Relaxed point defects in SbZrInHf2Rb3CsO12 (P3m1)

Each is one defect in a periodic cell, named by the atoms that it adds and removes. Nearby atoms may have rearranged, and its site needn't be the most stable one. Unless it was free, the lattice is the bulk crystal's, which may come from another functional.

O in place of one Zr atom (Cs3Hf6In3O37Rb9Sb3Zr2, charge -6), loosely relaxed in r2SCAN:
63
Lattice="0 0 10.162 8.8284 5.0971 0 0 10.1941 0" pbc="T T T"
Sb 8.82 15.205 0.075
O 0.307 1.647 1.015
O 1.676 4.386 1.043
O 7.139 9.534 1.014
O 4.443 4.382 1.145
O 3.011 6.821 1.116
O 4.374 9.485 1.138
O 5.805 11.97 1.096
Rb 0.006 6.624 1.243
Rb 5.939 6.958 1.314
Rb 2.861 1.838 1.36
O 7.309 4.395 1.474
O 1.51 9.346 1.468
Zr 5.842 3.436 2.247
O 8.323 7.207 2.154
Zr 3.011 8.489 2.256
Rb 2.777 5 3.34
Rb 6.051 10.188 3.304
Rb 0.038 0.093 3.562
O 1.512 7.734 3.739
O 7.303 12.809 3.71
O 0.045 5.177 3.772
O 4.259 7.545 3.812
O 3.132 10.102 3.836
O 4.493 12.758 3.783
O 5.798 5.028 3.853
O 1.587 2.5 3.95
O 7.089 7.868 4.078
Hf 0.003 6.813 4.767
Hf 5.786 6.771 4.936
Hf 3.03 11.854 4.897
In 0.006 3.388 5.065
In 2.908 8.482 5.339
In 5.913 13.593 5.335
O 1.364 7.404 6.29
O 8.801 10.247 6.295
O 7.468 12.533 6.276
O 4.505 7.58 6.413
O 2.919 10.344 6.424
O 4.343 12.628 6.388
O 1.676 2.494 6.455
O 5.834 5.234 6.459
O 7.197 7.466 6.519
Rb 2.942 5.065 6.627
Rb 5.889 10.133 6.593
Rb 8.822 5.18 6.789
Hf 8.821 11.691 7.829
Hf 2.934 1.782 7.948
Hf 5.878 6.867 7.977
O 8.822 13.419 8.519
Cs 5.986 13.644 8.842
O 3.073 3.511 8.922
O 1.567 5.916 8.889
Cs 2.82 8.543 8.856
O 5.737 8.62 8.913
O 7.223 11.034 8.855
O 4.457 11.074 8.948
O 1.544 0.945 8.955
O 4.332 5.97 8.958
O 7.243 6.043 9.046
Cs 8.81 8.512 9.087
Sb 2.985 5.148 10.122
Sb 5.818 10.27 10.104

O in place of one Zr atom (Cs3Hf6In3O37Rb9Sb3Zr2, charge -1, atomic moments summing to 0.9 μB), loosely relaxed in r2SCAN:
63
Lattice="0 0 10.162 8.8284 5.0971 0 0 10.1941 0" pbc="T T T"
O 7.143 9.508 1.02
O 4.345 9.379 1.129
O 5.82 11.945 1.132
O 4.296 4.318 1.164
O 7.412 4.336 1.171
O 2.886 6.674 1.164
O 1.372 9.368 1.177
O 0.25 1.587 1.307
Rb 6.068 6.951 1.319
Rb 8.794 11.696 1.326
Rb 2.988 11.882 1.33
O 1.12 3.735 1.381
O 0.074 3.021 1.635
Zr 5.903 3.409 2.249
Zr 2.936 8.499 2.249
Rb 6.052 10.103 3.344
Rb 2.78 4.997 3.381
Rb 0.004 0.093 3.476
O 5.791 5.017 3.736
O 4.294 7.617 3.709
O 1.506 7.73 3.748
O 7.312 12.851 3.729
O 3.019 10.092 3.764
O 4.53 12.735 3.761
O 0.001 5.165 3.938
O 7.3 7.581 3.913
O 1.546 2.487 3.968
Hf 5.818 6.761 4.824
Hf 0.006 6.864 4.853
Hf 3.022 11.86 4.876
In 8.827 8.493 5.133
In 5.887 3.413 5.344
In 2.949 8.5 5.342
O 4.268 2.491 6.422
O 5.924 5.286 6.378
O 1.338 7.579 6.393
O 4.582 7.578 6.37
O 2.947 10.383 6.425
O 7.527 12.693 6.389
O 1.642 2.482 6.512
O 0.031 5.304 6.484
O 7.24 7.583 6.453
Rb 2.926 5.102 6.642
Rb 5.911 10.217 6.626
Rb 0.017 0.047 6.695
Hf 2.882 1.747 7.93
Hf 5.992 6.898 7.876
Hf 8.808 11.84 7.908
Cs 5.897 3.432 8.803
Cs 2.934 8.515 8.8
O 4.456 5.992 8.915
Cs 8.799 8.54 8.862
O 5.824 8.592 8.902
O 7.266 11.098 8.909
O 1.426 0.825 9.026
O 7.438 5.957 9.045
O 0.001 8.521 8.971
O 4.424 11.064 8.978
O 2.933 3.502 9.061
O 1.538 5.894 9.069
Sb 3.127 5.213 10.026
Sb 0.007 10.104 10.096
Sb 5.82 10.252 10.093

O in place of one Zr atom (Cs3Hf6In3O37Rb9Sb3Zr2, charge -3, atomic moments summing to 0.9 μB), loosely relaxed in r2SCAN:
63
Lattice="0 0 10.162 8.8284 5.0971 0 0 10.1941 0" pbc="T T T"
O 8.822 6.521 1.025
O 7.116 9.478 1.025
O 1.401 9.217 1.143
O 4.331 9.417 1.137
O 5.74 11.895 1.144
O 7.379 14.333 1.137
O 4.383 4.335 1.185
O 3.003 6.724 1.186
Rb 2.76 1.736 1.349
O 0.623 3.758 1.33
Rb 6.111 6.927 1.324
Rb 8.769 11.716 1.348
O 1.79 4.428 1.453
Zr 2.931 8.491 2.214
Zr 5.877 13.583 2.214
Rb 0.002 0.185 3.344
Rb 6.046 10.102 3.344
Rb 2.961 5.108 3.605
O 5.863 5.022 3.747
O 4.339 7.664 3.747
O 1.518 7.747 3.783
O 2.99 10.114 3.761
O 4.526 12.731 3.782
O 7.311 12.823 3.761
O 7.312 7.618 3.938
O 1.573 2.54 3.955
O 0.043 5.188 3.955
Hf 5.833 6.765 4.849
Hf 0.006 6.877 4.878
Hf 3.016 11.857 4.878
In 0.014 3.405 5.135
In 2.94 8.496 5.334
In 5.885 13.588 5.334
O 4.257 2.48 6.419
O 5.841 5.249 6.379
O 1.334 7.543 6.419
O 4.523 7.531 6.38
O 2.948 10.354 6.409
O 7.498 12.666 6.409
O 1.622 2.452 6.494
O 7.169 7.538 6.456
O 8.82 10.372 6.493
Rb 8.813 5.103 6.646
Rb 5.883 10.178 6.646
Rb 2.887 5.064 6.762
Hf 2.861 1.706 7.946
Hf 5.918 6.815 7.91
Hf 8.794 11.818 7.947
Cs 5.849 3.388 8.81
Cs 2.915 8.468 8.81
O 7.346 5.832 8.916
Cs 8.741 8.444 8.878
O 5.781 8.542 8.917
O 1.433 10.929 8.921
O 7.238 11.068 8.92
O 4.373 5.923 8.962
O 4.403 11.021 8.966
O 8.803 13.594 8.967
O 2.901 3.441 9.086
O 1.488 5.889 9.087
Sb 3.037 5.151 10.13
Sb 5.79 10.224 10.112
Sb 8.806 15.194 10.112

O in place of one Zr atom (Cs3Hf6In3O37Rb9Sb3Zr2, charge -5, atomic moments summing to 1 μB), loosely relaxed in r2SCAN:
63
Lattice="0 0 10.162 8.8284 5.0971 0 0 10.1941 0" pbc="T T T"
Sb 0.004 10.098 0.005
O 0.326 1.648 0.977
O 1.688 4.369 1.04
O 7.123 9.508 1.017
O 4.464 4.37 1.137
O 3.029 6.807 1.126
O 4.347 9.472 1.126
O 5.788 11.947 1.11
Rb 5.946 6.939 1.287
O 1.435 9.237 1.307
Rb 8.826 11.652 1.309
O 7.383 14.451 1.331
Rb 2.874 1.837 1.359
O 8.352 7.184 2.094
Zr 5.859 3.423 2.227
Zr 2.978 8.484 2.227
Rb 2.768 4.996 3.34
Rb 6.047 10.157 3.314
Rb 0.036 0.082 3.507
O 5.844 5.032 3.798
O 4.273 7.583 3.777
O 1.513 7.725 3.768
O 3.057 10.115 3.784
O 4.495 12.764 3.77
O 7.297 12.801 3.757
O 0.036 5.184 3.883
O 1.56 2.516 3.973
O 7.141 7.829 4.063
Hf 8.827 11.946 4.829
Hf 5.795 6.775 4.891
Hf 3.015 11.862 4.876
In 8.826 8.501 5.151
In 5.898 3.409 5.33
In 2.918 8.5 5.326
O 5.822 5.254 6.421
O 1.327 7.535 6.371
O 4.519 7.588 6.388
O 8.805 10.333 6.408
O 2.934 10.358 6.399
O 4.322 12.639 6.382
O 7.503 12.663 6.366
O 1.651 2.493 6.475
O 7.214 7.489 6.514
Rb 2.915 5.088 6.634
Rb 5.908 10.164 6.609
Rb 8.819 5.145 6.76
Hf 2.922 1.769 7.933
Hf 5.889 6.857 7.946
Hf 8.819 11.792 7.9
Cs 5.921 3.439 8.824
Cs 2.893 8.526 8.825
O 3.039 3.496 8.919
O 1.553 5.952 8.907
O 4.341 5.959 8.949
O 5.768 8.603 8.905
O 1.528 11.049 8.928
O 4.453 11.065 8.942
O 7.24 11.067 8.88
O 8.82 13.51 8.858
O 7.27 5.96 8.984
Cs 8.806 8.523 9.07
Sb 2.99 5.143 10.121
Sb 5.813 10.26 10.104

O in place of one Sb atom (Cs3Hf6In3O37Rb9Sb2Zr3, charge +1, atomic moments summing to 3.3 μB), loosely relaxed in r2SCAN:
63
Lattice="0 0 10.162 8.8284 5.0971 0 0 10.1941 0" pbc="T T T"
Sb 5.9 10.161 0
O 4.254 4.267 1.158
O 1.478 4.36 1.175
O 2.967 6.746 1.186
Rb 6.022 6.696 1.217
O 4.535 9.29 1.178
O 7.33 9.421 1.192
Rb 2.827 11.825 1.179
O 5.813 11.758 1.155
Rb 8.802 12.068 1.224
O 7.159 4.145 1.265
O 8.823 6.923 1.263
O 1.582 9.266 1.257
Zr 5.761 3.334 2.202
Zr 0.008 3.601 2.323
Zr 3.126 8.412 2.324
Rb 8.809 15.277 3.135
Rb 2.972 5.077 3.474
Rb 5.881 10.235 3.476
O 2.92 10.116 3.72
O 1.399 2.6 3.754
O 5.875 5.04 3.792
O 1.563 7.658 3.824
O 7.427 7.698 3.796
O 4.413 12.736 3.757
O 7.309 12.771 3.795
O 0.002 5.074 3.86
O 4.406 7.672 3.855
Hf 2.934 1.697 4.772
Hf 0.003 6.848 4.841
Hf 5.937 6.77 4.832
In 5.934 3.426 5.33
In 0.017 3.362 5.399
In 2.918 8.519 5.395
O 4.323 2.506 6.318
O 3.045 10.413 6.334
O 1.702 2.501 6.364
O 5.878 5.303 6.403
O 7.206 7.533 6.427
O 1.293 7.577 6.442
O 7.525 12.628 6.409
O 0.013 5.25 6.457
O 4.553 7.573 6.451
Rb 0.077 10.235 6.537
Rb 2.933 5.134 6.681
Rb 5.915 10.168 6.685
Hf 3.149 1.821 7.843
Hf 5.751 6.838 7.87
Hf 8.795 11.758 7.873
O 7.488 5.674 8.833
O 1.58 11.104 8.766
O 8.659 13.838 8.842
Cs 0.031 3.188 8.944
Cs 5.847 3.378 8.87
Cs 2.78 8.63 8.934
O 2.933 3.5 8.962
O 1.486 5.967 9.017
O 4.344 5.963 8.999
O 5.911 8.5 9.012
O 4.492 10.986 8.967
O 7.332 10.978 8.999
O 8.304 4.797 9.557
Sb 2.915 5.125 10.158

O in place of one Sb atom (Cs3Hf6In3O37Rb9Sb2Zr3, charge -1, atomic moments summing to 1.7 μB), loosely relaxed in r2SCAN:
63
Lattice="0 0 10.162 8.8284 5.0971 0 0 10.1941 0" pbc="T T T"
Sb 2.923 5.121 0.008
Sb 5.896 10.167 0.009
O 4.269 4.223 1.144
O 5.791 11.782 1.145
Rb 2.747 1.588 1.177
O 1.509 4.365 1.152
O 3.027 6.694 1.177
Rb 6.013 6.712 1.236
O 4.535 9.319 1.152
O 7.31 9.47 1.177
Rb 8.818 12.047 1.235
O 7.161 4.136 1.256
O 8.783 6.984 1.282
O 1.612 9.213 1.278
Zr 5.766 3.33 2.196
Zr 0.002 3.459 2.223
Zr 2.996 8.469 2.222
Rb 8.821 5.093 3.116
Rb 2.94 5.095 3.441
Rb 5.881 10.195 3.442
O 1.421 2.605 3.789
O 4.419 2.553 3.766
O 5.861 5.038 3.797
O 1.552 7.651 3.837
O 7.401 7.715 3.839
O 2.964 10.125 3.787
O 7.292 12.752 3.797
O 0.001 5.078 3.909
O 4.398 7.657 3.909
Hf 2.939 1.698 4.778
Hf 0.001 6.839 4.835
Hf 5.923 6.778 4.836
In 5.939 3.43 5.322
In 0.018 3.381 5.369
In 2.936 8.521 5.368
O 4.337 2.507 6.328
O 1.703 2.514 6.381
O 5.879 5.296 6.413
O 3.032 10.414 6.378
O 7.524 12.639 6.413
O 0.01 5.256 6.487
O 7.216 7.532 6.453
O 1.302 7.581 6.451
O 4.555 7.577 6.487
Rb 0.086 10.242 6.522
Rb 2.936 5.139 6.677
Rb 5.918 10.17 6.678
Hf 3.149 1.82 7.842
Hf 5.766 6.843 7.879
Hf 8.807 11.77 7.88
O 1.575 0.912 8.76
O 7.505 5.67 8.837
O 8.664 13.851 8.837
Cs 0.026 3.202 8.934
Cs 5.866 3.388 8.877
Cs 2.787 8.618 8.931
O 2.946 3.5 8.95
O 4.361 5.942 8.992
O 1.495 5.963 8.999
O 5.911 8.51 8.998
O 4.501 10.999 8.953
O 7.324 11 8.991
O 8.323 4.806 9.562

O in place of one Sb atom (Cs3Hf6In3O37Rb9Sb2Zr3, charge -3), loosely relaxed in r2SCAN:
63
Lattice="0 0 10.162 8.8284 5.0971 0 0 10.1941 0" pbc="T T T"
Sb 2.924 5.125 0.002
Sb 5.9 10.166 0.002
Rb 2.718 1.57 1.133
O 4.269 4.238 1.148
O 5.807 11.775 1.147
O 1.509 4.388 1.171
O 3.034 6.692 1.189
Rb 6.037 6.688 1.232
O 4.554 9.309 1.171
O 7.311 9.478 1.189
Rb 8.808 12.085 1.226
O 8.781 6.999 1.32
O 1.623 9.205 1.319
O 7.183 4.154 1.412
Zr 5.757 3.326 2.201
Zr 0.007 3.478 2.24
Zr 3.015 8.463 2.242
Rb 0.01 0.008 3.201
Rb 2.947 5.093 3.456
Rb 5.881 10.203 3.455
O 4.416 2.551 3.749
O 1.428 2.616 3.771
O 5.834 5.044 3.811
O 1.562 7.638 3.829
O 7.395 7.73 3.833
O 2.976 10.126 3.77
O 7.285 12.729 3.808
O 0.005 5.087 3.883
O 4.409 7.658 3.886
Hf 2.957 1.708 4.801
Hf 0.003 6.83 4.85
Hf 5.917 6.783 4.852
In 5.92 3.419 5.318
In 0.02 3.404 5.37
In 2.958 8.51 5.368
O 4.328 2.499 6.298
O 1.714 2.55 6.335
O 3.066 10.403 6.334
O 5.87 5.289 6.396
O 1.321 7.567 6.421
O 7.214 7.554 6.426
O 7.513 12.629 6.392
O 0.005 5.283 6.457
O 4.577 7.555 6.461
Rb 0.136 10.271 6.589
Rb 2.941 5.127 6.698
Rb 5.91 10.177 6.698
Hf 3.037 1.754 7.907
Hf 5.828 6.799 7.911
Hf 8.801 11.845 7.91
O 1.615 0.933 8.702
O 7.432 5.749 8.728
O 8.691 13.746 8.724
Cs 0.035 3.234 8.922
Cs 5.832 3.367 8.856
Cs 2.815 8.609 8.92
O 2.945 3.533 8.967
O 4.367 5.949 8.996
O 1.495 5.98 9.007
O 5.925 8.498 9.008
O 4.532 10.979 8.968
O 7.334 11.001 8.993
O 8.099 4.688 9.519

O in place of one Sb atom (Cs3Hf6In3O37Rb9Sb2Zr3, charge -5), loosely relaxed in r2SCAN:
63
Lattice="0 0 10.162 8.8284 5.0971 0 0 10.1941 0" pbc="T T T"
O 4.319 4.264 1.149
O 7.288 9.407 1.149
O 1.558 4.35 1.168
O 3.013 6.683 1.153
Rb 6.122 6.658 1.186
Rb 0.009 6.991 1.182
O 4.538 9.341 1.152
Rb 2.774 11.779 1.177
O 5.847 11.762 1.165
O 1.615 9.254 1.353
O 0.076 1.862 1.47
O 7.246 14.295 1.479
Zr 0.017 3.521 2.224
Zr 3.023 8.444 2.197
Zr 5.78 13.508 2.227
Rb 0.019 10.182 3.287
Rb 2.954 5.104 3.432
Rb 5.881 10.174 3.429
O 1.458 2.666 3.815
O 5.827 5.024 3.793
O 1.548 7.634 3.773
O 4.426 7.65 3.771
O 7.4 7.704 3.792
O 2.968 10.127 3.773
O 8.813 10.214 3.757
O 4.401 12.71 3.754
O 7.256 12.709 3.822
Hf 0.003 6.788 4.836
Hf 5.889 6.791 4.806
Hf 2.946 11.889 4.833
In 0.004 3.325 5.341
In 2.88 8.529 5.314
In 5.944 13.618 5.342
O 4.328 2.522 6.288
O 0.014 5.175 6.291
O 1.34 7.462 6.349
O 4.464 7.585 6.305
O 3.061 10.393 6.349
O 1.677 2.464 6.38
O 5.816 5.316 6.358
O 7.109 7.618 6.356
O 7.515 12.576 6.382
Rb 2.928 5.061 6.673
Rb 5.904 10.217 6.672
Rb 0.027 10.173 7.051
Hf 0.014 6.615 7.94
Hf 5.659 6.922 7.86
Hf 3.104 11.963 7.941
O 7.021 6.141 8.835
Cs 0.024 3.114 8.945
O 4.256 5.972 8.943
O 0.073 8.19 8.861
Cs 2.755 8.599 8.912
O 5.774 8.615 8.94
O 1.766 11.122 8.854
Cs 6.14 13.71 8.944
O 3.058 3.495 8.983
O 1.528 5.76 8.963
O 7.329 10.883 8.983
O 4.604 11.087 8.963
O 8.074 5.518 9.523
Sb 2.954 5.089 10.14
Sb 5.894 10.18 10.141

O in place of one Sb atom (Cs3Hf6In3O37Rb9Sb2Zr3, charge +2, atomic moments summing to 2.4 μB), loosely relaxed in r2SCAN:
63
Lattice="0 0 10.162 8.8284 5.0971 0 0 10.1941 0" pbc="T T T"
Rb 2.812 1.625 1.138
O 4.294 4.256 1.15
O 7.218 4.17 1.243
O 1.511 4.366 1.165
O 2.978 6.748 1.17
Rb 5.985 6.729 1.242
O 4.536 9.321 1.165
O 7.331 9.4 1.17
O 5.832 11.787 1.15
Rb 8.819 12.016 1.243
O 8.803 6.932 1.296
O 1.576 9.257 1.295
Zr 5.721 3.305 2.224
Zr 0.029 3.627 2.307
Zr 3.154 8.408 2.306
Rb 8.802 5.083 3.213
Rb 2.963 5.094 3.466
Rb 5.891 10.216 3.467
O 4.41 2.547 3.662
O 1.384 2.572 3.69
O 2.918 10.11 3.687
O 5.885 5.031 3.777
O 0.013 5.087 3.843
O 1.568 7.659 3.834
O 4.411 7.665 3.843
O 7.416 7.725 3.835
O 7.298 12.777 3.777
Hf 2.922 1.688 4.727
Hf 5.933 6.772 4.827
Hf 0.002 6.852 4.827
In 5.954 3.439 5.336
In 8.827 8.438 5.387
In 2.891 8.524 5.386
O 4.32 2.497 6.249
O 1.703 2.499 6.317
O 3.017 10.421 6.313
O 0.003 5.225 6.431
O 5.882 5.306 6.416
O 4.525 7.586 6.432
O 7.534 12.637 6.417
O 7.198 7.512 6.461
O 1.275 7.575 6.461
Rb 0.05 10.222 6.611
Rb 2.934 5.123 6.665
Rb 5.902 10.177 6.665
Hf 3.147 1.819 7.814
Hf 5.7 6.881 7.843
Hf 8.808 11.693 7.844
O 1.581 0.913 8.76
Cs 5.863 3.387 8.835
Cs 0.033 3.193 8.922
O 2.948 3.493 8.945
Cs 2.782 8.627 8.92
O 4.496 11.002 8.946
O 7.545 5.649 9.036
O 1.494 5.954 9.001
O 4.352 5.957 8.999
O 5.903 8.513 9.001
O 7.333 10.984 8.997
O 8.665 13.893 9.037
O 8.286 14.974 9.748
Sb 2.928 5.122 10.146
Sb 5.898 10.17 10.146

O in place of one Sb atom (Cs3Hf6In3O37Rb9Sb2Zr3, charge -2, atomic moments summing to 0.9 μB), loosely relaxed in r2SCAN:
63
Lattice="0 0 10.162 8.8284 5.0971 0 0 10.1941 0" pbc="T T T"
Sb 2.925 5.113 0.004
Sb 5.89 10.173 0.004
Rb 2.723 1.573 1.135
O 4.272 4.232 1.154
O 1.507 4.374 1.164
O 3.026 6.684 1.181
Rb 6.004 6.71 1.236
O 4.542 9.313 1.164
O 7.301 9.474 1.181
O 5.8 11.779 1.155
Rb 8.811 12.042 1.236
O 7.17 4.142 1.262
O 8.761 6.979 1.292
O 1.596 9.196 1.291
Zr 5.77 3.333 2.19
Zr 0.004 3.465 2.227
Zr 3.002 8.466 2.227
Rb 8.818 5.091 3.127
Rb 2.939 5.089 3.451
Rb 5.875 10.198 3.451
O 4.411 2.548 3.719
O 1.416 2.6 3.756
O 5.864 5.041 3.805
O 1.549 7.648 3.839
O 7.397 7.713 3.839
O 2.958 10.122 3.756
O 7.297 12.754 3.804
O 4.399 7.646 3.92
O 8.82 10.182 3.92
Hf 2.954 1.706 4.778
Hf 0.002 6.843 4.851
Hf 5.927 6.775 4.851
In 5.925 3.422 5.32
In 0.023 3.386 5.363
In 2.943 8.523 5.362
O 1.714 2.544 6.329
O 4.33 2.501 6.279
O 3.06 10.408 6.328
O 5.896 5.297 6.418
O 7.221 7.541 6.447
O 1.312 7.582 6.446
O 7.533 12.653 6.418
O 0.009 5.27 6.491
O 4.567 7.57 6.491
Rb 0.119 0.068 6.578
Rb 2.947 5.116 6.698
Rb 5.903 10.191 6.698
Hf 3.035 1.754 7.898
Hf 5.777 6.841 7.889
Hf 8.811 11.781 7.89
O 1.598 0.924 8.703
O 7.479 5.66 8.848
O 8.643 13.835 8.849
Cs 0.023 3.225 8.924
Cs 5.833 3.368 8.857
Cs 2.803 8.603 8.924
O 2.946 3.529 8.965
O 4.381 5.944 9
O 1.494 5.974 9.004
O 5.92 8.503 9.004
O 4.528 10.983 8.967
O 7.337 11.018 9
O 8.359 4.827 9.541

O in place of one Sb atom (Cs3Hf6In3O37Rb9Sb2Zr3, charge -4, atomic moments summing to 0.9 μB), loosely relaxed in r2SCAN:
63
Lattice="0 0 10.162 8.8284 5.0971 0 0 10.1941 0" pbc="T T T"
Rb 2.75 1.59 1.169
O 4.288 4.247 1.164
O 1.533 4.355 1.157
O 3.017 6.687 1.166
O 4.541 9.331 1.165
O 7.291 9.444 1.166
O 5.824 11.778 1.156
Rb 8.819 12.108 1.172
Rb 6.008 6.718 1.288
O 1.622 9.252 1.333
O 7.178 4.171 1.376
O 8.803 6.983 1.351
Zr 0.009 3.503 2.212
Zr 3.008 8.452 2.221
Zr 5.788 13.522 2.215
Rb 0 -0.001 3.208
Rb 2.936 5.092 3.438
Rb 5.883 10.193 3.438
O 1.434 2.618 3.78
O 5.83 5.029 3.831
O 1.552 7.64 3.776
O 7.393 7.702 3.824
O 2.973 10.12 3.775
O 8.812 10.198 3.771
O 4.405 12.73 3.767
O 7.279 12.742 3.787
O 4.421 7.647 3.853
Hf 0.005 6.79 4.821
Hf 2.945 11.885 4.819
Hf 5.913 6.776 4.856
In 0.014 3.343 5.335
In 2.916 8.509 5.334
In 5.939 13.602 5.339
O 0.021 5.188 6.312
O 4.332 12.694 6.306
O 1.695 2.485 6.355
O 5.882 5.294 6.427
O 1.347 7.471 6.351
O 4.52 7.568 6.399
O 7.168 7.567 6.418
O 3.05 10.384 6.35
O 7.514 12.563 6.359
Rb 2.947 5.072 6.682
Rb 5.909 10.195 6.682
Rb 0.068 10.161 6.853
Hf 0.008 6.648 7.927
Hf 5.712 6.891 7.903
Hf 3.076 11.954 7.929
O 1.682 11.161 8.819
O 8.813 13.356 8.817
Cs 0.042 3.24 8.894
Cs 2.746 8.605 8.921
Cs 6.032 13.627 8.903
O 3.035 3.503 8.975
O 1.546 5.83 8.971
O 4.322 5.955 8.976
O 7.135 6.071 9.02
O 5.831 8.559 8.978
O 7.313 10.902 8.975
O 4.557 11.03 8.968
O 8.27 5.392 9.378
Sb 2.949 5.095 10.155
Sb 5.889 10.181 10.155

O in place of one In atom (Cs3Hf6In2O37Rb9Sb3Zr3, charge +1), loosely relaxed in r2SCAN:
63
Lattice="0 0 10.162 8.8284 5.0971 0 0 10.1941 0" pbc="T T T"
Sb 2.885 5.054 0.027
Sb 8.819 5.136 0.019
Sb 5.924 10.155 0.034
O 4.355 4.259 1.143
O 2.936 6.724 1.143
O 1.5 4.26 1.179
O 7.39 4.277 1.168
O 8.812 6.732 1.182
Rb 5.879 6.786 1.239
O 1.417 9.375 1.165
O 4.462 9.353 1.158
O 7.307 9.353 1.196
O 5.878 11.818 1.166
Rb 2.933 11.878 1.242
Rb 8.82 11.885 1.265
Zr 2.914 8.474 2.192
Zr 5.883 13.568 2.187
Zr 0.008 3.382 2.425
Rb 2.889 5.065 3.433
Rb 8.816 5.109 3.466
Rb 5.924 10.159 3.462
O 1.534 2.49 3.587
O 0.01 5.148 3.634
O 7.273 7.583 3.633
O 5.772 4.983 3.742
O 4.276 7.6 3.74
O 1.522 7.714 3.738
O 4.51 12.712 3.741
O 3.012 10.092 3.758
O 7.287 12.816 3.773
Hf 5.831 6.762 4.675
Hf 2.95 11.885 4.703
Hf 0.002 6.792 4.78
In 5.858 3.41 5.336
In 2.954 8.519 5.343
O 0.192 3.19 5.828
O 7.885 7.682 6.218
O 1.344 2.472 6.29
O 4.814 7.665 6.348
O 4.096 2.566 6.359
O 6.039 5.421 6.355
O 1.348 7.58 6.375
O 2.864 10.494 6.372
O 8.691 10.566 6.402
O 7.495 12.665 6.396
Rb 2.813 5.09 6.672
Rb 0.021 10.14 6.722
Rb 5.936 10.213 6.699
Hf 5.783 6.732 8.029
Hf 0.007 6.836 7.997
Hf 3.019 11.843 8.023
Cs 2.935 8.496 8.812
Cs 5.886 13.588 8.811
Cs 8.818 8.506 8.893
O 1.444 0.837 8.993
O 2.928 3.437 8.976
O 1.505 5.926 8.997
O 4.32 5.894 8.972
O 7.372 5.936 8.982
O 5.884 8.523 8.98
O 4.478 11.003 8.999
O 7.313 11.034 9.022
O 8.819 13.675 9.023

O in place of one In atom (Cs3Hf6In2O37Rb9Sb3Zr3, charge -1, atomic moments summing to 1.8 μB), loosely relaxed in r2SCAN:
63
Lattice="0 0 10.162 8.8284 5.0971 0 0 10.1941 0" pbc="T T T"
Sb 2.883 5.062 0.032
Sb 8.82 5.136 0.006
Sb 5.916 10.166 0.006
O 1.496 4.261 1.185
O 4.349 4.275 1.162
O 7.381 4.278 1.167
O 2.935 6.725 1.163
O 8.812 6.727 1.168
Rb 5.883 6.795 1.219
O 4.452 9.349 1.167
O 1.407 9.368 1.173
O 7.29 9.363 1.168
O 5.874 11.825 1.174
Rb 2.923 1.689 1.252
Rb 8.81 11.881 1.251
Zr 2.902 8.49 2.207
Zr 5.862 13.559 2.207
Zr 8.823 8.491 2.464
Rb 2.877 5.059 3.453
Rb 8.811 5.098 3.451
Rb 5.88 10.176 3.451
O 1.491 2.496 3.631
O 7.241 7.577 3.588
O 8.794 10.235 3.63
O 5.788 5 3.735
O 4.283 7.609 3.735
O 1.515 7.684 3.738
O 4.47 12.759 3.738
O 2.946 10.097 3.755
O 7.276 12.793 3.755
Hf 5.825 6.76 4.676
Hf 2.937 1.707 4.818
Hf 0.005 6.785 4.817
In 5.913 3.416 5.339
In 2.973 8.509 5.339
O 8.467 8.283 5.776
O 7.429 7.686 6.238
O 6.032 5.405 6.35
O 4.755 7.617 6.35
O 1.804 2.352 6.423
O 1.376 7.612 6.376
O 3.082 10.352 6.378
O 8.825 10.581 6.422
O 4.338 12.677 6.376
O 7.563 12.783 6.378
Rb 0.076 0.059 6.698
Rb 2.83 5.031 6.67
Rb 5.975 10.23 6.698
Hf 0.011 6.835 7.932
Hf 2.983 11.882 7.932
Hf 5.774 6.731 8.004
Cs 0.02 3.41 8.829
Cs 2.939 8.512 8.824
Cs 5.9 13.581 8.824
O 2.958 3.446 9.002
O 1.521 5.935 9.002
O 4.332 5.899 8.983
O 7.378 5.95 8.958
O 5.899 8.511 8.958
O 0.002 8.604 9.007
O 1.458 11.029 9.005
O 4.511 10.991 9.008
O 7.338 11.039 9.004

O in place of one In atom (Cs3Hf6In2O37Rb9Sb3Zr3, charge -3), loosely relaxed in r2SCAN:
63
Lattice="0 0 10.162 8.8284 5.0971 0 0 10.1941 0" pbc="T T T"
Sb 2.915 5.07 0.023
Sb 5.936 10.178 0.038
O 0.067 1.638 1.111
O 1.541 4.269 1.166
O 4.384 4.264 1.171
O 2.971 6.732 1.183
Rb 5.907 6.785 1.212
O 1.449 9.356 1.177
O 4.484 9.354 1.202
O 7.318 9.355 1.173
O 5.911 11.828 1.209
O 7.421 14.471 1.173
Rb 0.017 6.772 1.263
Rb 2.957 11.888 1.258
Zr 2.956 8.484 2.253
Zr 5.905 13.588 2.251
Zr 0.013 3.355 2.49
O 7.389 7.369 3.412
Rb 2.937 5.061 3.466
Rb 0.043 10.165 3.454
Rb 5.944 10.154 3.516
O 1.562 2.495 3.603
O 0.021 5.141 3.61
O 5.873 4.993 3.722
O 1.579 7.639 3.759
O 4.375 7.653 3.754
O 2.953 10.099 3.77
O 4.502 12.751 3.754
O 7.322 12.768 3.756
Hf 2.938 1.712 4.848
Hf 0.03 6.749 4.849
Hf 5.959 6.832 4.782
In 5.917 3.429 5.328
In 3.011 8.491 5.359
O 6.857 8.561 5.52
O 1.795 2.335 6.418
O 4.314 2.52 6.384
O 5.934 5.288 6.367
O 0.057 5.501 6.441
O 7.22 7.434 6.387
O 4.541 7.457 6.43
O 1.352 7.684 6.386
O 3.104 10.347 6.396
O 7.55 12.772 6.389
Rb 0.051 0.092 6.675
Rb 2.831 5.032 6.673
Rb 5.893 10.457 6.826
Hf 0.033 6.841 7.917
Hf 5.798 6.769 7.945
Hf 2.965 11.898 7.922
Cs 0.005 3.418 8.662
Cs 5.907 13.6 8.844
Cs 2.959 8.512 8.85
O 2.964 3.445 8.996
O 4.345 5.891 9.01
O 7.385 5.938 8.967
O 1.535 5.957 9.007
O 5.886 8.534 8.977
O 0.022 8.611 9.009
O 1.47 11.016 8.979
O 7.363 11.064 9.045
O 4.49 11.021 9.082
Sb 0.017 0.04 10.158
